Relaxed structures from a DFT study of an N vacancy near the interface of SiO2 on the polar faces of GaN

They can include metastable forms and reference structures, such as a clean host or a free molecule. Learned potentials proposed many of the starting structures, and made any amorphous part.

A periodic cell (Ga79H6N74O73Si33, charge -2, net moment 1 μB), relaxed in r2SCAN:
265
Lattice="11.4786 0 0 -0.4415 11.4701 0 0.483 -0.349 25.1699" pbc="T T T"
N 2.308 8.879 0.424
N 8.47 7.232 0.495
N 4.607 11.147 0.59
N 9.392 4.213 0.689
N 6.261 4.912 0.731
N 3.233 5.763 0.71
N 0.126 6.508 0.712
N 5.422 8.044 0.677
N 1.901 0.494 0.839
N 1.024 3.502 0.843
N 10.722 9.595 0.814
N 7.734 10.384 0.822
N 10.327 1.218 0.895
N 7.211 1.957 0.88
N 4.125 2.757 0.954
Ga 4.084 9.38 1.219
Ga 8.027 5.464 1.271
Ga 1.89 7.091 1.27
Ga 10.266 7.767 1.259
Ga 7.212 8.579 1.326
Ga 1.04 10.121 1.324
Ga 6.773 0.145 1.383
Ga 3.734 0.917 1.351
Ga 8.989 2.463 1.439
Ga 2.777 4.027 1.446
Ga 11.133 4.769 1.37
Ga 5.01 6.233 1.373
Ga 0.576 1.738 1.501
Ga 5.896 3.218 1.523
Ga 9.466 10.918 1.492
N 8.079 5.529 3.249
N 1.916 7.077 3.236
N 10.268 7.808 3.235
N 4.112 9.349 3.204
N 6.775 0.156 3.331
N 3.702 0.925 3.316
N 11.164 4.757 3.316
N 5.007 6.287 3.303
N 7.211 8.567 3.267
N 1.041 10.102 3.271
N 0.603 1.715 3.41
N 8.971 2.473 3.378
N 5.894 3.225 3.427
N 2.788 4.013 3.369
N 9.437 10.879 3.405
Ga 0.139 6.558 3.917
Ga 5.436 8.079 3.931
Ga 2.37 8.843 3.933
Ga 1.935 0.413 3.964
Ga 10.308 1.204 4.028
Ga 7.213 1.934 4.022
Ga 4.112 2.713 4.009
Ga 1.018 3.511 4.011
Ga 9.395 4.274 3.979
Ga 6.337 5.031 3.993
Ga 3.238 5.81 3.963
Ga 8.528 7.293 3.951
Ga 10.76 9.572 3.956
Ga 7.655 10.347 3.977
Ga 4.567 11.111 3.96
N 1.93 0.419 5.898
N 7.208 1.95 5.947
N 4.122 2.728 5.944
N 1.024 3.503 5.932
N 9.401 4.277 5.916
N 6.338 5.037 5.927
N 3.262 5.807 5.896
N 0.153 6.56 5.869
N 8.534 7.307 5.901
N 5.459 8.075 5.885
N 2.382 8.848 5.872
N 10.774 9.587 5.893
N 7.661 10.352 5.914
N 4.578 11.119 5.904
N 10.314 1.2 5.956
Ga 1.924 7.07 6.543
Ga 6.784 0.158 6.583
Ga 3.691 0.923 6.559
Ga 0.624 1.701 6.569
Ga 8.975 2.485 6.565
Ga 5.901 3.257 6.587
Ga 2.793 4.032 6.552
Ga 11.175 4.783 6.563
Ga 8.085 5.539 6.618
Ga 5.022 6.304 6.609
Ga 10.3 7.82 6.569
Ga 7.214 8.578 6.591
Ga 4.143 9.337 6.576
Ga 1.057 10.109 6.565
Ga 9.44 10.856 6.552
N 6.803 0.166 8.518
N 3.7 0.936 8.489
N 0.646 1.697 8.51
N 8.966 2.485 8.483
N 5.909 3.279 8.525
N 2.785 4.047 8.469
N 11.171 4.775 8.488
N 1.941 7.072 8.458
N 10.285 7.833 8.506
N 7.227 8.585 8.539
N 4.169 9.336 8.509
N 1.08 10.12 8.498
N 9.461 10.858 8.476
N 8.081 5.535 8.568
N 5.046 6.296 8.56
Ga 10.308 1.199 9.045
Ga 4.109 2.763 9.065
Ga 1.035 3.518 9.13
Ga 0.17 6.582 9.145
Ga 1.967 0.409 9.197
Ga 7.205 1.969 9.156
Ga 9.414 4.254 9.185
Ga 3.256 5.814 9.191
Ga 8.539 7.308 9.207
Ga 2.396 8.83 9.175
Ga 10.802 9.596 9.202
Ga 7.714 10.366 9.177
Ga 4.582 11.126 9.158
Ga 6.343 5.034 9.337
Ga 5.473 8.074 9.267
N 10.306 1.232 10.938
N 4.069 2.807 10.938
N 0.187 6.578 11.006
N 7.184 1.971 11.097
N 1.014 3.48 11.085
N 9.412 4.228 11.103
N 3.282 5.805 11.099
O 8.332 7.237 11.104
N 2.416 8.828 11.072
N 10.878 9.654 11.1
N 7.782 10.379 11.117
N 4.583 11.17 11.077
N 5.5 8.074 11.22
N 2.011 0.455 11.255
N 6.346 4.989 11.391
Ga 0.568 1.674 11.504
Ga 11.203 4.842 11.627
Ga 6.815 0.163 11.692
Ga 3.829 1.067 11.71
Ga 8.98 2.432 11.707
Ga 5.785 3.147 11.739
Ga 9.594 10.913 11.697
Ga 2.783 4.045 11.761
Ga 1.911 7.052 11.792
Ga 1.136 10.062 11.848
Ga 7.237 8.654 11.882
Ga 4.132 9.376 11.881
Ga 4.963 6.319 11.972
Ga 8.2 5.444 12.113
Ga 10.458 7.873 12.229
O 4.835 2.018 13.203
O 10.778 0.079 13.299
H 2.74 3.959 13.281
H 1.82 6.941 13.31
O 6.633 -0.095 13.449
O 11.153 5.127 13.42
O 8.905 1.934 13.457
O 1.379 9.726 13.626
O 7.298 8.949 13.686
O 4.771 6.348 13.815
Si 9.74 5.365 14.137
Si 9.73 0.823 14.299
Si 6.966 10.361 14.418
Si 4.847 2.394 14.794
O 6.002 3.566 14.861
Si 2.301 9.472 14.896
O 8.329 11.126 14.929
O 3.133 8.085 14.985
O 3.387 10.687 14.976
Si 3.88 6.663 15.12
O 9.689 4.104 15.186
O 9.647 6.661 15.154
O 3.381 2.906 15.276
O 2.748 5.489 15.352
O 10.547 1.596 15.48
O 0.798 3.58 15.697
O 5.942 10.2 15.689
O 5.293 1.192 15.776
Si 2.355 4.015 15.887
O 7.366 5.695 15.901
Si 10.731 3.134 15.96
Si 4.603 11.064 15.968
Si 6.732 4.199 16.162
Si 8.545 6.78 16.316
O 1.429 9.518 16.259
O 4.756 6.751 16.539
O 8.197 8.361 16.578
O 7.754 3.127 16.797
O 10.418 9.847 16.877
O 5.566 4.389 17.277
Si 8.933 9.53 17.444
O 10.259 3.193 17.541
O 2.558 4.02 17.481
Si 0.429 9.569 17.48
O 4.121 10.759 17.488
O 7.971 10.816 17.691
Si 5.225 5.877 17.829
O 9.082 6.296 17.776
Si 8.728 3.068 18.094
O 0.471 8.162 18.319
O 0.881 10.778 18.492
O 6.577 6.354 18.649
O 8.5 1.683 18.884
Si 2.687 4.795 18.868
O 4.018 5.73 18.897
Si 4.777 -0.222 19.005
Si 7.911 0.186 18.996
Si 8.109 5.873 19.007
O 9.274 9.06 18.974
O 8.286 4.26 19.121
O 1.407 5.756 19.122
O 6.322 0.2 19.158
O 3.911 1.129 19.262
Si 0.959 7.244 19.561
O 2.791 3.602 19.942
Si 1.116 -0.209 20.03
O 3.921 10.022 20.007
O 2.253 7.944 20.235
O 1.594 1.312 20.333
Si 3.055 2.054 20.285
Si 9.36 10 20.301
O 8.043 10.927 20.336
O 8.598 6.549 20.39
O 10.593 11.045 20.375
O 11.221 7.047 20.637
Si 2.788 9.306 20.926
O 1.536 10.326 21.027
Si 9.751 7.288 21.255
O 9.481 8.876 21.439
O 3.933 2.177 21.639
O 5.338 0.039 22.325
O 3.215 8.906 22.447
Si 4.828 1.486 22.778
O 9.63 6.716 22.791
O 5.734 8.977 23.393
O 6.055 2.253 23.521
O 4.921 4.479 23.501
O 11.071 4.609 23.526
O 2.335 5.075 23.549
O 1.097 7.677 23.519
O 9.801 2.246 23.6
O 8.367 4.408 23.616
O 6.98 6.582 23.645
O 1.133 1.21 23.717
O 7.801 -0.235 23.773
O 4.291 6.924 23.791
Si 2.281 8.718 23.781
O 8.346 8.654 23.802
Ga 5.61 10.719 23.773
O 9.926 10.674 23.797
O 3.706 1.069 23.94
Ga 0.765 5.918 23.93
Si 8.536 7.067 23.928
O 1.666 10.23 23.854
Si 9.802 3.783 24.038
Ga 6.608 4.013 23.959
Ga 10.87 0.911 24.1
Si 3.785 5.401 24.089
Si 5.745 7.58 24.083
Si 8.461 10.188 24.224
Si 2.325 0.306 24.255
H 7.671 1.575 25.024
H 1.518 3.103 24.989
H 11.151 9.361 24.967
H 4.676 2.433 25.109

A periodic cell (Ga79H6N74O73Si33, net moment 1 μB), relaxed in r2SCAN:
265
Lattice="11.4786 0 0 -0.4415 11.4701 0 0.483 -0.349 25.1699" pbc="T T T"
N 8.432 7.232 0.506
N 2.27 8.879 0.454
N 4.561 11.138 0.616
N 9.345 4.212 0.715
N 3.187 5.763 0.733
N 0.085 6.511 0.728
N 5.38 8.033 0.704
N 6.214 4.909 0.762
N 10.678 9.592 0.839
N 7.69 10.372 0.841
N 1.853 0.488 0.863
N 10.278 1.217 0.921
N 7.161 1.952 0.91
N 0.974 3.499 0.864
N 4.071 2.754 0.982
Ga 4.039 9.373 1.234
Ga 7.979 5.465 1.277
Ga 1.844 7.092 1.282
Ga 10.219 7.764 1.265
Ga 7.168 8.569 1.333
Ga 0.994 10.118 1.339
Ga 6.728 0.136 1.391
Ga 3.684 0.911 1.361
Ga 8.94 2.461 1.45
Ga 11.086 4.77 1.376
Ga 4.96 6.227 1.392
Ga 0.529 1.734 1.514
Ga 5.842 3.213 1.539
Ga 2.724 4.028 1.458
Ga 9.418 10.915 1.503
N 4.046 9.344 3.236
N 3.637 0.92 3.344
N 11.104 4.755 3.334
N 8.016 5.526 3.272
N 4.938 6.282 3.334
N 1.853 7.074 3.265
N 10.208 7.804 3.257
N 7.148 8.562 3.29
N 0.981 10.098 3.301
N 6.71 0.147 3.352
N 0.542 1.71 3.434
N 8.909 2.468 3.402
N 2.722 4.01 3.391
N 9.375 10.873 3.428
N 5.824 3.22 3.453
Ga 0.076 6.552 3.923
Ga 5.369 8.077 3.935
Ga 1.87 0.408 3.979
Ga 10.247 1.2 4.034
Ga 7.147 1.927 4.019
Ga 4.038 2.709 4.019
Ga 0.953 3.507 4.018
Ga 9.334 4.271 3.978
Ga 6.271 5.026 3.996
Ga 3.166 5.802 3.977
Ga 8.466 7.29 3.953
Ga 2.304 8.838 3.953
Ga 10.699 9.567 3.962
Ga 7.592 10.343 3.978
Ga 4.5 11.107 3.971
N 1.848 0.413 5.932
N 0.945 3.497 5.95
N 9.329 4.275 5.931
N 6.253 5.03 5.946
N 3.167 5.796 5.929
N 0.075 6.55 5.895
N 8.46 7.305 5.923
N 5.373 8.075 5.911
N 2.298 8.841 5.919
N 10.7 9.58 5.918
N 7.584 10.351 5.933
N 4.495 11.113 5.938
N 10.241 1.194 5.978
N 7.125 1.941 5.955
N 4.026 2.723 5.97
Ga 8.892 2.48 6.545
Ga 9.365 10.851 6.546
Ga 6.704 0.156 6.579
Ga 3.604 0.921 6.572
Ga 0.548 1.706 6.584
Ga 5.808 3.24 6.569
Ga 2.696 4.022 6.586
Ga 11.103 4.77 6.57
Ga 8.006 5.53 6.6
Ga 4.926 6.297 6.59
Ga 1.835 7.059 6.563
Ga 10.232 7.812 6.564
Ga 7.134 8.576 6.57
Ga 4.057 9.335 6.589
Ga 0.973 10.111 6.583
N 6.71 0.162 8.538
N 3.599 0.928 8.523
N 0.558 1.704 8.539
N 8.869 2.483 8.469
N 5.794 3.249 8.518
N 2.659 4.035 8.526
N 11.093 4.759 8.511
N 1.826 7.058 8.506
N 10.213 7.823 8.531
N 7.134 8.585 8.546
N 9.376 10.845 8.49
N 7.984 5.531 8.573
N 4.922 6.294 8.56
N 4.064 9.334 8.568
N 0.978 10.123 8.55
Ga 10.219 1.207 9.017
Ga 7.121 1.972 9.145
Ga 3.995 2.756 9.083
Ga 8.455 7.311 9.131
Ga 4.492 11.152 9.144
Ga 1.859 0.428 9.236
Ga 0.909 3.499 9.244
Ga 9.342 4.239 9.157
Ga 6.21 5.005 9.238
Ga 3.14 5.795 9.215
Ga 0.062 6.534 9.166
Ga 5.394 8.05 9.215
Ga 2.268 8.814 9.173
Ga 10.703 9.592 9.194
Ga 7.624 10.371 9.165
N 10.183 1.234 10.891
N 3.942 2.793 10.969
N 7.084 1.972 11.098
N 9.31 4.225 11.066
N 3.139 5.796 11.142
N 0.047 6.547 11.063
O 8.366 7.3 11.106
N 2.301 8.807 11.125
N 7.697 10.378 11.115
N 4.488 11.163 11.131
N 0.833 3.472 11.24
N 5.42 8.068 11.239
N 10.764 9.607 11.169
N 1.897 0.447 11.289
N 6.169 4.982 11.253
Ga 4.052 9.357 11.509
Ga 6.75 0.182 11.719
Ga 0.395 1.617 11.702
Ga 8.883 2.443 11.686
Ga 5.675 3.135 11.734
Ga 7.971 5.407 11.746
Ga 9.497 10.962 11.653
Ga 3.707 1.075 11.752
Ga 2.642 4.014 11.821
Ga 1.793 7.017 11.858
Ga 10.325 7.825 11.909
Ga 7.159 8.678 11.898
Ga 1.051 10.094 11.929
Ga 11.017 4.852 11.953
Ga 4.85 6.273 11.955
O 10.968 0.321 13.152
O 4.883 2.031 13.203
H 2.695 3.937 13.344
O 8.948 1.968 13.446
H 1.598 6.923 13.375
O 6.649 -0.173 13.457
O 8.372 5.434 13.478
O 7.361 8.908 13.681
O 1.492 9.802 13.665
O 4.855 6.279 13.776
Si 9.881 5.373 14.08
Si 9.85 0.898 14.247
Si 7.081 10.341 14.41
O 8.527 11.077 14.716
Si 5.017 2.425 14.801
O 6.183 3.583 14.801
O 3.284 8.092 14.77
Si 2.449 9.479 14.908
O 10.056 4.091 15.05
O 3.579 10.655 14.951
Si 3.994 6.667 15.088
O 9.938 6.651 15.138
O 3.587 2.969 15.318
O 2.837 5.528 15.337
O 10.665 1.582 15.463
O 5.457 1.2 15.75
O 1.017 3.498 15.654
O 6.13 10.235 15.732
Si 2.528 4.042 15.911
O 7.573 5.761 15.928
Si 10.949 3.109 15.953
Si 4.761 11.08 15.985
Si 6.917 4.267 16.089
Si 8.791 6.816 16.281
O 1.651 9.427 16.298
O 4.879 6.805 16.477
O 8.442 8.406 16.491
O 7.963 3.194 16.689
O 10.638 9.866 16.859
O 5.727 4.449 17.184
Si 9.144 9.556 17.416
O 10.433 3.222 17.5
O 2.661 4.101 17.497
Si 0.621 9.548 17.51
O 4.231 10.789 17.485
O 8.191 10.858 17.617
Si 5.391 5.93 17.77
O 9.292 6.365 17.763
Si 8.883 3.112 18.029
O 0.605 8.152 18.353
O 1.088 10.768 18.49
O 6.744 6.412 18.572
O 8.622 1.723 18.795
O 4.189 5.795 18.842
Si 8.081 0.209 18.926
Si 2.859 4.859 18.89
O 9.434 9.08 18.947
Si 4.931 -0.22 19.019
O 8.434 4.308 19.038
Si 8.27 5.926 18.954
O 6.492 0.168 19.082
O 1.583 5.796 19.215
O 4.096 1.141 19.311
Si 1.078 7.271 19.633
O 3.027 3.649 19.925
Si 1.277 -0.153 20.003
O 4.081 10.021 20.021
O 1.701 1.398 20.213
Si 3.187 2.088 20.272
O 2.335 8.031 20.303
Si 9.512 10.02 20.277
O 8.216 10.976 20.274
O 10.764 11.041 20.344
O 8.712 6.577 20.361
O 11.321 7.058 20.683
Si 2.919 9.384 20.973
O 1.733 10.482 21.053
Si 9.834 7.31 21.27
O 9.581 8.905 21.429
O 3.94 2.188 21.694
O 5.335 0.042 22.346
O 3.257 8.972 22.518
Si 4.816 1.477 22.826
O 9.637 6.73 22.799
O 5.74 8.97 23.425
O 4.893 4.476 23.527
O 1.111 7.664 23.513
O 6.028 2.243 23.596
O 9.753 2.247 23.63
O 8.336 4.426 23.645
O 11.042 4.603 23.561
O 2.304 5.057 23.572
O 1.099 1.217 23.744
O 6.96 6.582 23.662
O 7.769 -0.231 23.808
O 4.261 6.921 23.811
Si 2.266 8.727 23.799
O 8.343 8.655 23.796
Ga 5.583 10.707 23.795
O 9.898 10.677 23.828
Ga 0.741 5.917 23.936
Si 8.519 7.067 23.923
O 1.598 10.218 23.884
O 3.682 1.032 23.97
Ga 6.578 4.014 23.982
Ga 10.834 0.917 24.116
Si 9.765 3.785 24.06
Si 3.752 5.397 24.105
Si 5.718 7.568 24.101
Si 8.431 10.184 24.236
Si 2.283 0.295 24.271
H 1.469 3.098 25.01
H 11.11 9.366 24.992
H 7.613 1.574 25.053
H 4.629 2.433 25.137

A periodic cell (Ga79H6N74O73Si33, charge +1), relaxed in r2SCAN:
265
Lattice="11.4786 0 0 -0.4415 11.4701 0 0.483 -0.349 25.1699" pbc="T T T"
N 8.428 7.23 0.511
N 2.265 8.879 0.459
N 4.558 11.136 0.616
N 9.341 4.212 0.722
N 3.183 5.764 0.736
N 0.081 6.511 0.732
N 5.376 8.033 0.706
N 6.21 4.909 0.766
N 10.674 9.59 0.846
N 7.687 10.369 0.846
N 1.848 0.487 0.866
N 10.274 1.216 0.925
N 7.156 1.951 0.912
N 0.969 3.499 0.867
N 4.066 2.754 0.984
Ga 4.036 9.373 1.228
Ga 7.974 5.465 1.273
Ga 1.841 7.092 1.278
Ga 10.214 7.762 1.262
Ga 7.164 8.567 1.33
Ga 0.99 10.118 1.337
Ga 6.723 0.134 1.383
Ga 3.681 0.91 1.352
Ga 8.935 2.459 1.445
Ga 11.082 4.771 1.373
Ga 4.956 6.228 1.389
Ga 0.525 1.733 1.511
Ga 5.838 3.212 1.537
Ga 2.72 4.028 1.454
Ga 9.415 10.914 1.502
N 4.042 9.344 3.238
N 3.633 0.921 3.344
N 11.1 4.755 3.339
N 8.011 5.528 3.278
N 4.933 6.283 3.337
N 1.849 7.074 3.271
N 10.204 7.804 3.265
N 7.143 8.561 3.295
N 0.976 10.098 3.306
N 6.704 0.148 3.352
N 0.539 1.711 3.436
N 8.903 2.468 3.404
N 2.718 4.01 3.392
N 9.372 10.873 3.434
N 5.819 3.22 3.456
Ga 0.073 6.552 3.918
Ga 8.462 7.29 3.949
Ga 5.362 8.077 3.928
Ga 2.3 8.839 3.947
Ga 1.867 0.41 3.971
Ga 10.243 1.203 4.025
Ga 7.141 1.927 4.013
Ga 4.033 2.709 4.012
Ga 0.951 3.507 4.012
Ga 9.329 4.27 3.97
Ga 6.265 5.026 3.989
Ga 3.162 5.802 3.971
Ga 10.695 9.567 3.958
Ga 7.585 10.345 3.967
Ga 4.495 11.108 3.964
N 1.844 0.414 5.932
N 0.942 3.496 5.95
N 9.324 4.274 5.931
N 6.246 5.031 5.948
N 3.163 5.795 5.931
N 0.072 6.55 5.906
N 8.457 7.307 5.938
N 5.365 8.075 5.913
N 2.293 8.842 5.923
N 10.695 9.582 5.929
N 7.576 10.354 5.932
N 4.488 11.114 5.939
N 10.237 1.197 5.978
N 7.118 1.942 5.956
N 4.02 2.725 5.971
Ga 8.884 2.48 6.537
Ga 9.355 10.858 6.528
Ga 6.695 0.159 6.57
Ga 3.6 0.923 6.565
Ga 0.545 1.706 6.575
Ga 5.801 3.239 6.561
Ga 2.692 4.022 6.582
Ga 11.098 4.762 6.555
Ga 7.999 5.524 6.585
Ga 4.921 6.298 6.584
Ga 1.837 7.059 6.554
Ga 10.231 7.814 6.553
Ga 7.121 8.583 6.553
Ga 4.051 9.338 6.584
Ga 0.974 10.115 6.571
N 6.7 0.164 8.537
N 3.594 0.931 8.524
N 0.555 1.703 8.539
N 8.861 2.486 8.467
N 5.787 3.25 8.518
N 2.655 4.038 8.53
N 11.087 4.747 8.507
N 1.829 7.058 8.509
N 7.12 8.593 8.544
N 9.361 10.857 8.483
N 7.978 5.526 8.576
N 4.918 6.296 8.564
N 10.216 7.827 8.566
N 4.054 9.335 8.573
N 0.977 10.129 8.555
Ga 10.214 1.217 9.006
Ga 7.111 1.973 9.139
Ga 3.99 2.756 9.082
Ga 0.085 6.504 9.122
Ga 8.427 7.311 9.061
Ga 10.699 9.636 9.141
Ga 4.484 11.154 9.142
Ga 1.86 0.436 9.235
Ga 0.911 3.492 9.24
Ga 9.337 4.234 9.153
Ga 6.2 5.002 9.231
Ga 3.143 5.792 9.218
Ga 5.382 8.053 9.211
Ga 2.263 8.816 9.175
Ga 7.61 10.38 9.159
N 10.183 1.231 10.883
N 3.933 2.795 10.97
N 7.077 1.975 11.097
N 9.31 4.216 11.068
N 0.044 6.519 11.059
O 8.438 7.349 11.127
N 2.287 8.806 11.135
N 7.685 10.386 11.11
N 4.475 11.164 11.132
N 0.828 3.472 11.243
N 3.131 5.803 11.151
N 5.421 8.07 11.243
N 10.738 9.614 11.19
N 1.886 0.441 11.295
N 6.166 4.986 11.252
Ga 10.27 7.824 11.423
Ga 4.045 9.361 11.515
Ga 6.732 0.191 11.721
Ga 0.391 1.615 11.703
Ga 8.877 2.428 11.68
Ga 5.665 3.131 11.739
Ga 9.463 10.984 11.668
Ga 3.701 1.078 11.761
Ga 2.64 4.013 11.828
Ga 7.96 5.357 11.759
Ga 1.801 7.025 11.883
Ga 7.124 8.717 11.918
Ga 11.013 4.816 11.979
Ga 4.847 6.274 11.964
Ga 1.057 10.099 11.958
O 10.954 0.308 13.146
O 4.888 2.027 13.202
O 8.951 1.97 13.441
H 2.691 3.937 13.35
H 1.539 6.917 13.386
O 6.202 11.252 13.446
O 8.415 5.533 13.457
O 7.432 8.912 13.684
O 1.47 9.793 13.687
O 4.88 6.278 13.778
Si 9.901 5.37 14.1
Si 9.851 0.904 14.254
Si 7.092 10.335 14.425
O 3.292 8.088 14.729
O 8.521 11.095 14.73
Si 5.025 2.426 14.805
O 6.199 3.578 14.793
Si 2.453 9.47 14.917
O 3.578 10.65 14.95
O 10.043 4.082 15.053
Si 4.007 6.671 15.085
O 9.972 6.665 15.127
O 3.594 2.975 15.315
O 2.849 5.532 15.32
O 10.686 1.589 15.45
O 1.019 3.519 15.642
O 5.465 1.191 15.739
O 6.128 10.22 15.731
Si 2.536 4.051 15.91
O 7.609 5.752 15.906
Si 10.959 3.112 15.959
Si 4.76 11.073 15.989
Si 6.932 4.266 16.087
Si 8.815 6.818 16.278
O 1.672 9.394 16.311
O 4.889 6.82 16.469
O 8.464 8.406 16.482
O 7.968 3.187 16.689
O 10.659 9.856 16.857
O 5.734 4.465 17.165
Si 9.164 9.552 17.419
O 10.44 3.22 17.499
O 2.664 4.117 17.492
Si 0.636 9.533 17.521
O 4.231 10.788 17.486
O 8.21 10.854 17.612
Si 5.402 5.942 17.765
O 9.312 6.36 17.755
Si 8.888 3.108 18.033
O 0.611 8.14 18.363
O 1.104 10.758 18.491
O 6.763 6.42 18.552
O 8.632 1.718 18.793
O 4.201 5.803 18.833
Si 8.094 0.202 18.924
Si 2.874 4.863 18.892
Si 8.285 5.927 18.949
O 9.449 9.075 18.947
Si 4.943 -0.227 19.024
O 8.439 4.309 19.032
O 6.505 0.155 19.07
O 1.599 5.793 19.231
O 4.113 1.135 19.321
Si 1.088 7.266 19.649
O 3.056 3.645 19.913
Si 1.29 -0.152 20.001
O 4.095 10.011 20.023
O 1.709 1.403 20.198
Si 3.197 2.086 20.272
O 2.339 8.035 20.316
Si 9.526 10.016 20.28
O 8.23 10.971 20.272
O 10.779 11.035 20.344
O 8.722 6.578 20.356
O 11.329 7.05 20.695
Si 2.929 9.387 20.98
O 1.753 10.496 21.056
Si 9.841 7.306 21.274
O 9.589 8.901 21.433
O 3.931 2.19 21.704
O 5.338 0.046 22.341
O 3.26 8.98 22.528
Si 4.813 1.476 22.83
O 9.636 6.725 22.801
O 5.743 8.968 23.425
O 4.89 4.478 23.529
O 1.109 7.662 23.516
O 6.021 2.242 23.607
O 9.743 2.244 23.64
O 11.041 4.598 23.569
O 2.3 5.054 23.577
O 8.333 4.429 23.653
O 6.956 6.579 23.665
O 7.767 -0.231 23.817
O 1.096 1.22 23.751
O 4.256 6.923 23.815
Si 2.262 8.728 23.8
O 8.342 8.651 23.8
Ga 5.582 10.706 23.787
O 9.897 10.674 23.836
Ga 0.737 5.915 23.934
Si 8.516 7.063 23.923
O 1.585 10.215 23.891
O 3.682 1.02 23.975
Ga 6.575 4.013 23.98
Ga 10.83 0.915 24.115
Si 9.761 3.784 24.063
Si 3.748 5.397 24.104
Si 5.715 7.567 24.1
Si 8.429 10.181 24.238
Si 2.278 0.292 24.271
H 1.464 3.098 25.012
H 11.105 9.365 24.998
H 7.607 1.575 25.055
H 4.629 2.435 25.138
